Relaxed point defects in BN (P63/mmc)

Each is one defect in a periodic cell, named by the atoms that it adds and removes. Nearby atoms may have rearranged, and its site needn't be the most stable one. Unless it was free, the lattice is the bulk crystal's, which may come from another functional.

Si in place of one N atom (B40N39Si, charge -1), loosely relaxed in r2SCAN+rVV10:
80
Lattice="-6.2482 -2.1644 -7.006 6.2482 -2.1644 -7.006 -1.2496 -6.4933 7.006" pbc="T T T"
Si -0.017 -4.278 -13.511
B -1.251 -7.957 -8.874
B -3.751 -3.624 -8.853
B 3.749 -3.625 -8.875
N -1.25 -6.516 -8.74
N 1.248 -6.515 -8.706
B -2.5 -5.79 -8.731
B -0.003 -5.791 -8.716
N -2.504 -4.346 -8.72
N 0 -4.347 -8.69
N 2.503 -4.346 -8.742
B -1.254 -3.625 -8.695
B 1.25 -3.625 -8.71
B -4.897 -2.922 -5.518
B 4.885 -2.918 -5.472
B -1.252 -9.23 -5.414
B 2.501 -7.202 -5.185
N -4.981 -4.336 -5.18
N 4.978 -4.342 -5.162
B 0.003 -2.862 -5.196
N -3.709 -2.147 -5.175
N -1.236 -2.139 -5.218
N 1.24 -2.139 -5.204
N 0.023 -8.604 -5.082
N 1.262 -6.465 -5.098
B -3.745 -5.038 -5.072
B -1.246 -5.026 -5.09
B 1.249 -5.028 -5.128
B 3.743 -5.048 -5.147
N -2.491 -4.31 -5.101
N 0.002 -4.303 -5.136
N 2.49 -4.316 -5.139
B -2.478 -2.864 -5.148
B 2.481 -2.867 -5.124
N 3.705 -2.145 -5.096
N -2.517 -8.605 -5.041
B -2.504 -7.182 -4.997
B 0.012 -7.179 -5.048
N -3.758 -6.474 -5.004
N -1.246 -6.46 -5.029
B 0 -1.457 -2.055
B -6.253 -7.959 -2.036
B 3.754 -7.959 -2.047
N -4.998 -8.675 -1.903
N 2.499 -8.675 -1.933
N -6.247 -6.513 -1.922
N 3.748 -6.513 -1.934
N -1.248 -2.182 -1.928
N 1.249 -2.182 -1.919
B 1.253 -7.958 -1.776
B -5.004 -5.795 -1.767
B 2.503 -5.793 -1.788
B -1.25 -3.619 -1.779
B 1.248 -3.621 -1.784
N -2.502 -8.675 -1.664
N 0.002 -8.675 -1.684
B -3.755 -7.957 -1.747
B -1.251 -7.955 -1.662
N -3.751 -6.513 -1.703
N -1.249 -6.51 -1.663
N 1.252 -6.513 -1.733
B -2.502 -5.79 -1.674
B 0.001 -5.79 -1.696
N -2.497 -4.345 -1.697
N 0 -4.345 -1.739
N 2.499 -4.347 -1.729
B -3.751 -3.625 -1.708
B -2.493 -7.192 1.729
N -1.248 -6.472 1.653
B -1.249 -5.033 1.732
B -4.996 -7.197 1.831
B -0.003 -7.191 1.75
N -3.743 -6.476 1.783
N 1.243 -6.472 1.832
N -2.503 -4.323 1.792
N -0.002 -4.315 1.787
B -0.001 -2.867 1.806
B 2.498 -7.193 1.894
B 1.248 -5.031 1.866
N -1.247 -6.514 4.7

Si in place of one N atom (B40N39Si, charge +1), loosely relaxed in r2SCAN+rVV10:
80
Lattice="-6.2482 -2.1644 -7.006 6.2482 -2.1644 -7.006 -1.2496 -6.4933 7.006" pbc="T T T"
Si 0.095 -4.399 -10.833
N -0.123 -4.231 -8.963
B -2.649 -5.662 -8.756
N -2.637 -4.214 -8.767
B -1.425 -3.475 -8.801
B -1.395 -7.833 -8.681
N -1.395 -6.382 -8.681
B -0.142 -5.714 -8.678
B -3.899 -3.492 -8.747
B 1.154 -3.467 -8.708
B 3.619 -3.49 -8.684
N 1.111 -6.386 -8.634
N 2.362 -4.214 -8.646
N 0.147 -4.437 -5.563
N -3.61 -6.595 -5.485
N -1.101 -6.594 -5.46
B -1.1 -5.157 -5.491
B 1.396 -5.159 -5.491
B 0.143 -2.994 -5.5
N 1.383 -2.274 -5.478
B -2.362 -7.296 -5.429
B 0.16 -7.294 -5.388
B 2.642 -7.336 -5.394
N 1.407 -6.596 -5.448
B -3.591 -5.169 -5.357
B 3.875 -5.188 -5.365
N -2.347 -4.44 -5.415
N 2.639 -4.446 -5.437
B 2.613 -3.003 -5.405
N -1.096 -2.272 -5.443
B -2.325 -2.999 -5.328
N -2.371 -8.718 -5.217
N 3.839 -2.283 -5.199
N 0.162 -8.715 -5.15
N -4.821 -4.47 -5.068
N 5.108 -4.478 -5.138
N -3.546 -2.287 -5.045
B -1.114 -9.248 -4.801
B 4.928 -3.106 -4.781
B -4.646 -3.114 -4.649
N -2.638 -8.547 -1.778
B -1.391 -7.814 -1.779
N -1.392 -6.38 -1.831
N 1.107 -6.375 -1.802
B -2.643 -5.659 -1.785
B -0.142 -5.653 -1.836
B 2.357 -5.657 -1.781
N -2.645 -4.215 -1.768
N -0.143 -4.211 -1.841
N 2.36 -4.213 -1.815
B -1.392 -3.491 -1.783
B 1.106 -3.491 -1.813
N 1.108 -2.05 -1.757
N -5.138 -8.545 -1.711
N -0.14 -8.539 -1.724
N 2.356 -8.543 -1.692
B -6.392 -7.825 -1.678
B -3.897 -7.821 -1.74
B 1.116 -7.812 -1.736
B 3.607 -7.822 -1.689
N -6.39 -6.38 -1.659
N -3.89 -6.382 -1.73
N 3.605 -6.379 -1.71
B -5.139 -5.671 -1.668
B -3.882 -3.499 -1.666
N -1.389 -2.05 -1.722
B -0.141 -1.327 -1.715
B -2.351 -7.325 1.621
B 0.141 -7.327 1.588
N -1.103 -6.602 1.594
N 1.393 -6.601 1.623
B -1.107 -5.162 1.627
B 1.395 -5.155 1.606
N -2.361 -4.456 1.593
N -3.609 -6.614 1.688
N 0.144 -4.434 1.669
B 2.633 -7.316 1.762
B -4.846 -7.323 1.869
B 0.145 -3.005 1.856
N -1.392 -6.378 5.336

Si in place of one N atom (B40N39Si, atomic moments summing to 0.5 μB), loosely relaxed in r2SCAN+rVV10:
80
Lattice="-6.2482 -2.1644 -7.006 6.2482 -2.1644 -7.006 -1.2496 -6.4933 7.006" pbc="T T T"
Si 0.52 -4.759 -10.96
N -0.525 -8.227 -8.69
B -1.778 -7.508 -8.701
B -3.028 -5.343 -8.708
N -3.024 -3.9 -8.691
B -4.276 -3.178 -8.743
B 3.224 -3.177 -8.676
N -1.78 -6.066 -8.622
B -1.781 -3.176 -8.616
N 0.725 -6.07 -8.482
B -0.536 -5.348 -8.516
B 1.983 -5.346 -8.545
N -0.53 -3.896 -8.476
N 1.977 -3.898 -8.532
B 0.725 -3.169 -8.542
N -3.221 -6.918 -5.539
B -1.974 -7.619 -5.44
B 0.541 -7.612 -5.388
N -0.717 -6.905 -5.424
N 1.787 -6.906 -5.436
B -3.205 -5.489 -5.45
B -0.715 -5.469 -5.421
B 1.777 -5.47 -5.422
B 4.257 -5.5 -5.421
N -1.96 -4.754 -5.428
N 3.018 -4.757 -5.423
N 0.531 -4.748 -5.405
B -1.943 -3.311 -5.384
B 0.531 -3.309 -5.416
B 3.003 -3.313 -5.402
N -0.707 -2.586 -5.414
N 1.767 -2.586 -5.433
N -1.985 -9.039 -5.261
N -4.442 -4.788 -5.28
N 4.232 -2.593 -5.27
N 0.549 -9.036 -5.235
N -3.176 -2.597 -5.242
B -0.721 -9.602 -4.869
B -4.302 -3.414 -4.881
B 5.353 -3.417 -4.898
B 3.221 -7.507 -1.768
N -1.775 -6.064 -1.756
N 0.722 -6.065 -1.804
N 3.223 -6.063 -1.776
B -0.527 -5.34 -1.793
B 1.972 -5.342 -1.797
N -0.528 -3.897 -1.804
N 1.973 -3.899 -1.791
B 0.723 -3.176 -1.8
N 0.723 -1.733 -1.785
B -0.527 -1.011 -1.767
N -5.523 -8.228 -1.729
N -3.024 -8.23 -1.675
N -0.526 -8.228 -1.659
N 1.972 -8.23 -1.739
B -6.774 -7.507 -1.731
B -4.276 -7.508 -1.702
B -1.777 -7.506 -1.701
B 0.723 -7.506 -1.738
N -4.275 -6.064 -1.678
B -3.025 -5.344 -1.701
N -3.024 -3.9 -1.662
B -1.777 -3.175 -1.738
N -1.776 -1.733 -1.739
B -5.525 -5.348 -1.613
B 1.781 -5.474 1.538
N -1.977 -4.771 1.539
B -1.968 -7.64 1.597
B 0.527 -7.639 1.578
N -3.221 -6.921 1.621
N -0.722 -6.917 1.568
N 1.778 -6.917 1.58
B -3.224 -5.48 1.577
B -0.721 -5.478 1.563
N 0.528 -4.754 1.566
B -4.464 -7.639 1.748
B 3.025 -7.634 1.712
B 0.53 -3.316 1.696
N -0.752 -2.632 1.724
N -1.776 -6.061 5.239

Si in place of one N atom (B40N39Si, charge +3), loosely relaxed in r2SCAN+rVV10:
80
Lattice="-6.2482 -2.1644 -7.006 6.2482 -2.1644 -7.006 -1.2496 -6.4933 7.006" pbc="T T T"
B -0.606 -7.97 -8.918
N -0.617 -6.541 -8.884
B -1.87 -5.817 -8.863
B 0.634 -5.819 -8.777
N -1.876 -4.377 -8.775
N 0.634 -4.376 -8.731
N 3.134 -4.381 -8.692
B -3.117 -3.658 -8.697
B -0.621 -3.656 -8.719
B 1.874 -3.659 -8.669
B -1.875 -9.033 -5.915
N -3.123 -8.524 -5.468
N -0.624 -8.513 -5.494
B 4.271 -3.002 -5.465
B 0.594 -9.278 -5.391
B -5.519 -2.992 -5.432
N -4.443 -2.096 -5.415
N 3.189 -2.104 -5.429
B -3.13 -2.828 -5.265
B 1.878 -2.838 -5.3
N 0.64 -2.111 -5.251
B 1.854 -7.165 -5.156
B -3.12 -7.114 -5.159
B -0.622 -7.094 -5.206
B 3.089 -5.047 -5.179
N -5.637 -4.33 -5.175
N 1.887 -4.267 -5.215
N 4.375 -4.348 -5.221
B -0.625 -2.825 -5.213
N -1.892 -2.107 -5.24
N 3.114 -6.469 -5.128
N -1.878 -6.401 -5.124
N 0.63 -6.412 -5.113
B -4.349 -5.022 -5.082
B -1.873 -4.967 -5.116
B 0.621 -4.975 -5.144
N -3.142 -4.254 -5.141
N -0.626 -4.255 -5.149
N -4.377 -6.441 -5.021
N 4.38 -6.535 -2.088
B 4.38 -7.926 -1.958
B 3.113 -5.809 -1.933
N 3.128 -4.379 -1.898
N 1.889 -6.55 -1.758
N 0.631 -4.387 -1.773
B 1.875 -3.67 -1.798
N -1.87 -8.711 -1.66
N -5.629 -6.546 -1.729
N -0.616 -6.549 -1.659
B -4.362 -5.823 -1.704
B -1.871 -5.834 -1.671
B 0.622 -5.828 -1.734
N -4.369 -4.383 -1.744
N -1.87 -4.39 -1.71
B -3.119 -3.675 -1.715
B -0.623 -3.691 -1.74
N -0.62 -2.229 -1.716
N 1.874 -2.216 -1.718
B -1.875 -1.548 -1.671
B 0.632 -1.546 -1.677
N -4.38 -8.708 -1.604
N 0.64 -8.708 -1.608
B -5.591 -7.962 -1.593
B -3.115 -7.986 -1.638
B -0.628 -7.986 -1.644
B 1.848 -7.964 -1.611
N -3.123 -6.548 -1.643
N 3.18 -8.694 -1.471
Si 4.374 -8.525 0.078
B 1.905 -7.121 1.63
B -3.14 -7.166 1.809
B -0.616 -7.171 1.815
N 0.648 -6.457 1.816
N -4.401 -6.447 1.791
B -0.628 -2.911 1.847
N -1.879 -6.461 1.912
B -1.885 -5.026 1.886
B 0.641 -5.018 1.904
N -0.624 -4.318 1.91
N -0.672 -6.53 5.532

Si in place of one N atom (B40N39Si, charge +2, atomic moments summing to 0.7 μB), loosely relaxed in r2SCAN+rVV10:
80
Lattice="-6.2482 -2.1644 -7.006 6.2482 -2.1644 -7.006 -1.2496 -6.4933 7.006" pbc="T T T"
Si 0.245 -4.492 -10.838
N -0.258 -4.124 -9.084
N -2.792 -4.096 -8.886
B -1.583 -3.357 -8.943
B -2.811 -5.542 -8.814
B -4.056 -3.37 -8.815
N -0.299 -8.426 -8.666
B -1.552 -7.717 -8.692
N -1.554 -6.261 -8.715
B -0.302 -5.603 -8.682
B 1.004 -3.339 -8.72
N 0.952 -6.264 -8.574
B 2.214 -5.546 -8.599
N 2.202 -4.093 -8.602
B 3.466 -3.368 -8.647
B -2.211 -7.404 -5.48
N -3.456 -6.712 -5.484
N -0.942 -6.727 -5.455
B -0.939 -5.282 -5.453
N 0.306 -4.563 -5.504
B 0.302 -3.118 -5.463
N 1.538 -2.389 -5.466
N -2.233 -8.851 -5.4
B 0.311 -7.427 -5.356
N 1.556 -6.725 -5.363
B 1.551 -5.284 -5.423
N -2.184 -4.564 -5.376
N 2.801 -4.563 -5.39
B 2.755 -3.124 -5.419
N -0.936 -2.397 -5.418
B -3.423 -5.292 -5.309
B 4.034 -5.299 -5.292
B -2.159 -3.125 -5.287
N 3.999 -2.379 -5.35
N 0.311 -8.887 -5.199
B -1.001 -9.404 -5.054
N 5.299 -4.565 -5.142
N -4.647 -4.597 -4.976
B 5.094 -3.171 -5.006
N -3.384 -2.418 -4.988
B -4.47 -3.241 -4.57
N -2.793 -8.431 -1.883
N -5.295 -8.424 -1.77
N -0.3 -8.418 -1.752
B -4.053 -7.703 -1.787
B -1.552 -7.691 -1.818
N -1.551 -6.258 -1.798
N 0.948 -6.257 -1.774
B -0.3 -5.532 -1.789
B 2.197 -5.538 -1.772
N -0.303 -4.091 -1.778
N 2.201 -4.094 -1.818
B 0.947 -3.373 -1.797
N 0.953 -1.931 -1.77
N 2.2 -8.423 -1.68
B -6.549 -7.707 -1.706
B 0.961 -7.691 -1.727
B 3.451 -7.7 -1.697
N -4.049 -6.265 -1.702
N 3.448 -6.257 -1.716
B -2.801 -5.542 -1.73
N -2.801 -4.097 -1.676
B -1.548 -3.369 -1.712
N -1.544 -1.928 -1.667
B -0.294 -1.206 -1.71
B -5.296 -5.556 -1.634
B 0.284 -7.439 1.582
B 2.76 -7.418 1.609
N -0.955 -6.717 1.633
N 1.533 -6.709 1.561
B 1.544 -5.265 1.601
B -2.195 -7.449 1.658
N -3.45 -6.733 1.733
B -3.449 -5.288 1.691
B -0.948 -5.278 1.689
N -2.2 -4.566 1.7
N 0.302 -4.544 1.717
B -4.672 -7.464 1.882
B 0.328 -3.122 1.899
N -1.549 -6.257 5.321

Ni in place of one B atom (B39N40Ni, charge -1, atomic moments summing to 1.8 μB), loosely relaxed in r2SCAN+rVV10:
80
Lattice="-6.2482 -2.1644 -7.006 6.2482 -2.1644 -7.006 -1.2496 -6.4933 7.006" pbc="T T T"
N 0.257 -3.949 -12.739
B -0.975 -4.525 -12.402
N -1.507 -7.043 -8.802
B -0.258 -6.324 -8.8
N -2.757 -4.885 -8.762
N -0.257 -4.883 -8.794
N 2.239 -4.886 -8.762
B -1.508 -4.163 -8.775
B 0.99 -4.162 -8.784
N -1.508 -2.72 -8.757
N 0.99 -2.72 -8.775
N 3.487 -2.725 -8.792
N -4.007 -2.724 -8.749
Ni -1.035 -8.786 -6.584
N 0.411 -8.009 -5.704
N -2.379 -8.017 -5.596
B 0.297 -6.649 -5.384
B -4.752 -2.357 -5.413
B -3.511 -8.799 -5.341
B -2.267 -6.648 -5.325
N -0.986 -5.934 -5.333
B -0.988 -4.503 -5.206
N -2.236 -3.769 -5.159
N 0.261 -3.769 -5.164
B -2.251 -2.323 -5.226
B 2.776 -2.318 -5.19
N -0.989 -1.61 -5.156
B -4.738 -6.657 -5.052
B 2.763 -6.658 -5.104
N -3.5 -5.92 -5.061
N 1.529 -5.912 -5.131
B -5.986 -4.493 -5.079
B -3.489 -4.489 -5.091
B 1.519 -4.481 -5.127
B 4.01 -4.498 -5.081
N -4.733 -3.782 -5.108
N 2.766 -3.763 -5.12
N 5.25 -3.791 -5.115
B 0.261 -2.329 -5.143
N 1.51 -1.609 -5.131
N 4.011 -5.939 -5.036
B -1.509 -8.492 -1.763
B 0.988 -8.493 -1.778
B 3.485 -8.501 -1.802
N 0.99 -7.051 -1.757
N 3.483 -7.058 -1.801
B -5.248 -6.324 -1.751
B 2.237 -6.33 -1.765
B 4.731 -6.326 -1.77
N -5.257 -4.884 -1.787
B -4.01 -4.164 -1.752
B 3.489 -4.162 -1.762
B -2.761 -2.002 -1.759
B -0.261 -2.002 -1.752
N -0.26 -0.562 -1.804
B -4.008 -8.493 -1.74
N -6.5 -7.056 -1.738
N -4.005 -7.05 -1.734
N -1.508 -7.049 -1.737
B -2.758 -6.328 -1.731
B -0.26 -6.329 -1.738
N -2.759 -4.885 -1.719
N -0.258 -4.886 -1.712
N 2.242 -4.887 -1.741
B -1.51 -4.165 -1.718
B 0.991 -4.166 -1.722
N -1.509 -2.722 -1.733
N 0.992 -2.723 -1.726
B 2.24 -2.002 -1.74
N -4.738 -8.101 1.618
B -4.716 -6.633 1.595
N 2.76 -8.1 1.661
B -2.233 -6.66 1.901
B 0.253 -6.659 1.925
N -3.464 -5.935 1.869
N 1.483 -5.936 1.918
N -0.992 -5.936 1.967
B -0.987 -4.493 1.978
N 0.257 -3.772 1.998
B -0.26 -6.342 5.247

Ni in place of one B atom (B39N40Ni, charge +1, atomic moments summing to 1.7 μB), loosely relaxed in r2SCAN+rVV10:
80
Lattice="-6.2482 -2.1644 -7.006 6.2482 -2.1644 -7.006 -1.2496 -6.4933 7.006" pbc="T T T"
N 0.417 -4.87 -11.836
N -0.379 -3.902 -8.972
N -1.636 -6.075 -8.853
B -2.891 -5.355 -8.85
B -0.387 -5.376 -8.861
N -0.391 -8.242 -8.762
B -1.639 -7.524 -8.801
N 0.858 -6.077 -8.764
N -2.889 -3.909 -8.84
B -4.147 -3.189 -8.793
B -1.661 -3.178 -8.847
B 2.111 -5.366 -8.725
N 2.11 -3.916 -8.689
B 0.879 -3.189 -8.719
B 3.367 -3.19 -8.722
B 0.4 -3.306 -5.355
N -0.85 -2.588 -5.355
N 1.649 -2.581 -5.359
N -3.375 -6.891 -5.34
N 1.646 -6.907 -5.29
B -3.359 -5.455 -5.346
B -0.853 -5.47 -5.295
B 1.644 -5.464 -5.326
B 4.141 -5.466 -5.342
N -2.1 -4.751 -5.327
N -4.606 -4.749 -5.325
N 0.393 -4.748 -5.34
N 2.894 -4.744 -5.331
B -2.097 -3.308 -5.291
B 2.898 -3.302 -5.294
N -0.864 -6.916 -5.169
N -3.339 -2.593 -5.162
N 4.146 -2.572 -5.16
B -2.141 -7.589 -5.147
B 0.399 -7.624 -5.133
B -4.586 -3.321 -5.12
B 5.395 -3.31 -5.101
N -2.237 -8.991 -4.865
N 0.501 -9.036 -4.892
Ni -0.852 -9.762 -3.95
N -5.39 -8.242 -1.755
N -2.892 -8.239 -1.766
N -0.395 -8.245 -1.805
B -1.653 -7.508 -1.776
B 0.868 -7.512 -1.786
B 3.359 -7.52 -1.762
N -1.641 -6.075 -1.778
N 0.86 -6.077 -1.808
N 3.36 -6.078 -1.787
B -0.39 -5.352 -1.796
B 2.112 -5.354 -1.811
N -0.391 -3.912 -1.793
N 2.112 -3.911 -1.831
B -1.64 -3.191 -1.753
B 0.859 -3.19 -1.806
N 0.857 -1.748 -1.788
B -0.391 -1.025 -1.757
N 2.105 -8.243 -1.75
B -6.641 -7.521 -1.748
B -4.148 -7.517 -1.743
N -4.141 -6.077 -1.726
B -5.391 -5.36 -1.743
B -2.895 -5.355 -1.746
N -2.89 -3.913 -1.733
N -1.64 -1.748 -1.738
B -2.102 -7.637 1.642
B 0.379 -7.631 1.632
N -0.863 -6.91 1.594
B -0.865 -5.467 1.603
B 1.626 -5.457 1.646
N -2.11 -4.744 1.619
N 0.383 -4.743 1.602
N -3.344 -6.911 1.693
N 1.62 -6.904 1.668
B -3.355 -5.468 1.678
B 0.391 -3.299 1.667
N -0.857 -2.582 1.714
B -4.575 -7.647 1.868
B 2.846 -7.624 1.858
N -1.641 -6.076 5.257

Ni in place of one B atom (B39N40Ni, charge -3), loosely relaxed in r2SCAN+rVV10:
80
Lattice="-6.2482 -2.1644 -7.006 6.2482 -2.1644 -7.006 -1.2496 -6.4933 7.006" pbc="T T T"
N 0.014 -5.193 -11.751
Ni -0.011 -3.616 -10.499
B -0.019 -5.043 -8.898
B -1.241 -2.926 -8.898
B 1.207 -2.925 -8.882
N -0.016 -7.962 -8.828
B -1.27 -7.231 -8.807
N -1.279 -5.808 -8.787
N 1.244 -5.804 -8.785
B -2.515 -5.077 -8.785
B 2.48 -5.076 -8.778
N -2.53 -3.641 -8.788
N 2.495 -3.64 -8.777
B -3.756 -2.917 -8.804
B 3.721 -2.922 -8.797
N -0.017 -3.632 -8.539
B 3.769 -5.759 -5.463
N -3.732 -7.198 -5.387
B -3.728 -5.765 -5.368
B 1.276 -5.755 -5.367
N -4.972 -5.051 -5.394
N 2.523 -5.028 -5.402
N 1.265 -2.876 -5.364
N 1.276 -7.187 -5.346
N -2.478 -5.039 -5.277
N 0.02 -5.04 -5.293
B 0.016 -3.599 -5.345
B 2.54 -3.578 -5.31
N -1.233 -2.875 -5.314
B -1.231 -5.782 -5.222
B -2.5 -3.589 -5.228
B -2.502 -7.951 -5.05
B -5.013 -3.612 -5.057
B 5.052 -3.61 -5.092
N -3.728 -2.877 -5.051
N 3.766 -2.877 -5.122
B 0.05 -7.951 -5.014
N -1.226 -7.201 -5.048
N -2.611 -9.3 -4.743
N 0.15 -9.296 -4.677
N -5.017 -7.96 -1.819
N 2.483 -7.965 -1.81
N -2.516 -7.945 -1.773
N -0.015 -7.946 -1.765
B -6.263 -7.237 -1.819
B -3.755 -7.244 -1.794
B -1.267 -7.241 -1.769
B 1.221 -7.247 -1.788
B 3.726 -7.244 -1.81
N -3.762 -5.795 -1.787
N -1.265 -5.791 -1.753
N 1.23 -5.796 -1.789
N 3.726 -5.801 -1.809
B -5.013 -5.064 -1.797
B -2.516 -5.075 -1.766
B -0.019 -5.076 -1.774
B 2.478 -5.078 -1.786
N -2.51 -3.634 -1.755
N -0.017 -3.632 -1.781
N 2.476 -3.638 -1.771
B -1.269 -2.911 -1.773
B 1.232 -2.912 -1.781
N -1.262 -1.47 -1.792
N 1.231 -1.471 -1.798
B -0.016 -0.749 -1.801
N -1.233 -7.205 1.521
B -1.23 -5.761 1.489
N -2.481 -5.042 1.496
N 0.018 -5.041 1.475
B -2.485 -7.926 1.604
B 0.021 -7.926 1.575
N -3.717 -7.203 1.648
N 1.252 -7.204 1.609
B -3.737 -5.762 1.598
B 1.276 -5.763 1.567
B 0.022 -3.59 1.552
N -1.238 -2.887 1.571
B 2.523 -7.893 1.93
B -4.985 -7.89 1.986
N -1.268 -5.8 5.176

Ni in place of one B atom (B39N40Ni, atomic moments summing to 0.9 μB), loosely relaxed in r2SCAN+rVV10:
80
Lattice="-6.2482 -2.1644 -7.006 6.2482 -2.1644 -7.006 -1.2496 -6.4933 7.006" pbc="T T T"
B -0.662 -5.073 -12.231
N 0.612 -4.448 -12.055
N -1.844 -6.451 -8.776
N 0.654 -6.448 -8.761
B -0.598 -5.736 -8.764
N -3.095 -4.287 -8.763
N -0.597 -4.283 -8.765
N -0.595 -8.615 -8.745
B 1.904 -5.736 -8.747
N 1.908 -4.286 -8.728
B -1.856 -3.561 -8.746
B 0.656 -3.578 -8.73
B 3.163 -3.564 -8.732
B -4.403 -7.238 -5.386
B -5.644 -5.068 -5.416
B -3.141 -5.082 -5.358
B 4.35 -5.075 -5.393
N -4.388 -4.357 -5.399
N 3.101 -4.356 -5.359
N -0.64 -2.202 -5.357
N 1.846 -2.197 -5.374
N -3.156 -6.516 -5.328
N 1.863 -6.523 -5.27
B 1.855 -5.084 -5.312
N -1.886 -4.373 -5.311
N 0.601 -4.371 -5.294
B -1.885 -2.929 -5.301
B 0.605 -2.927 -5.345
B 3.1 -2.912 -5.319
B -0.643 -5.109 -5.233
B -4.372 -2.919 -5.229
N -3.121 -2.199 -5.202
N 4.335 -2.186 -5.202
B -3.19 -9.387 -5.126
B -1.931 -7.254 -5.057
N -0.651 -6.547 -5.068
B 0.621 -7.254 -5.05
N 0.755 -8.652 -4.798
N -2.06 -8.636 -4.77
Ni -0.637 -9.515 -3.988
N -0.595 -8.617 -1.894
B -1.864 -7.886 -1.801
B 0.671 -7.887 -1.805
N -1.847 -6.452 -1.803
N 0.656 -6.453 -1.811
N 3.155 -6.452 -1.76
B -3.099 -5.731 -1.768
B -0.596 -5.731 -1.816
B 1.908 -5.729 -1.789
B 4.403 -5.731 -1.754
N -3.095 -4.288 -1.761
N -0.595 -4.29 -1.808
N 1.906 -4.287 -1.797
B -1.845 -3.568 -1.773
B 0.655 -3.567 -1.796
B 3.153 -3.566 -1.776
N 0.654 -2.125 -1.771
N -5.594 -8.617 -1.724
N -3.097 -8.614 -1.716
N 1.906 -8.616 -1.725
B -4.35 -7.893 -1.724
B 3.158 -7.893 -1.732
N -4.346 -6.45 -1.744
B -5.597 -5.731 -1.744
N -1.843 -2.125 -1.746
B -0.594 -1.402 -1.747
B 1.901 -1.401 -1.749
N 0.599 -4.346 1.549
B -1.885 -7.25 1.612
B 0.592 -7.244 1.592
N -0.65 -6.52 1.552
N 1.821 -6.516 1.63
B -0.644 -5.074 1.557
N -1.892 -4.353 1.582
N -0.65 -2.188 1.617
N -3.117 -6.521 1.665
B -3.138 -5.078 1.665
B -4.35 -7.242 1.881
N -1.843 -6.453 5.281
B -0.596 -5.729 5.283

Ni in place of one B atom (B39N40Ni, charge -2, atomic moments summing to 1 μB), loosely relaxed in r2SCAN+rVV10:
80
Lattice="-6.2482 -2.1644 -7.006 6.2482 -2.1644 -7.006 -1.2496 -6.4933 7.006" pbc="T T T"
B -0.735 -4.751 -12.174
N 0.487 -4.17 -11.855
B 0.77 -3.92 -8.881
N -1.742 -6.817 -8.77
N 0.76 -6.813 -8.825
B -0.491 -6.084 -8.786
N -0.498 -4.653 -8.763
N 2.027 -4.658 -8.806
B 3.261 -3.934 -8.78
N -2.996 -4.654 -8.733
B -1.743 -3.929 -8.739
B -4.5 -6.888 -5.471
B -5.749 -4.723 -5.499
B 4.241 -4.73 -5.463
N -4.494 -4.014 -5.457
N 5.483 -4.024 -5.476
B 2.986 -6.896 -5.362
N -3.257 -6.16 -5.421
B -3.252 -4.728 -5.414
N 2.995 -3.999 -5.391
N 1.741 -1.84 -5.371
N 1.751 -6.155 -5.288
B 1.747 -4.722 -5.335
N -2.002 -4.005 -5.31
N 0.494 -4.004 -5.28
B 0.493 -2.564 -5.337
B 3.01 -2.55 -5.32
N -0.756 -1.841 -5.312
B -0.756 -4.744 -5.222
B -2.019 -2.557 -5.249
N 4.24 -1.839 -5.167
B -3.267 -9.022 -5.126
B -2.036 -6.9 -5.073
B -4.528 -2.586 -5.122
N -3.253 -1.845 -5.082
B 0.521 -6.908 -4.974
N -0.755 -6.168 -5.041
N -2.156 -8.255 -4.783
N 0.63 -8.26 -4.619
Ni -0.85 -9.134 -3.693
B -1.729 -8.248 -1.869
N -5.491 -8.978 -1.775
B -4.232 -8.261 -1.777
B 3.258 -8.259 -1.751
N -6.738 -6.813 -1.799
N -4.24 -6.814 -1.813
N -1.741 -6.793 -1.775
N 3.258 -6.815 -1.753
B -5.485 -6.09 -1.808
B -2.986 -6.091 -1.799
B -0.497 -6.088 -1.76
B 4.508 -6.094 -1.765
N -2.987 -4.647 -1.806
N -0.487 -4.644 -1.776
N 2.008 -4.65 -1.763
B -4.237 -3.923 -1.811
B -1.74 -3.928 -1.794
B 0.759 -3.926 -1.773
N -1.733 -2.487 -1.786
N 0.76 -2.484 -1.782
B -0.49 -1.763 -1.778
B 2.009 -1.762 -1.756
N -2.997 -8.984 -1.745
N -0.479 -8.972 -1.668
N 2.015 -8.981 -1.729
B 0.769 -8.25 -1.727
N 0.76 -6.807 -1.72
B 2.006 -6.093 -1.744
B 3.258 -3.93 -1.746
N -0.762 -6.169 1.528
B -0.757 -4.726 1.492
N -2.011 -4.011 1.518
N 0.491 -4.006 1.453
B -2.01 -6.892 1.625
B 0.489 -6.889 1.567
N 1.72 -6.166 1.573
N -3.245 -6.171 1.694
B -4.507 -6.866 2.013
N -1.738 -6.813 5.23
B -0.489 -6.091 5.229
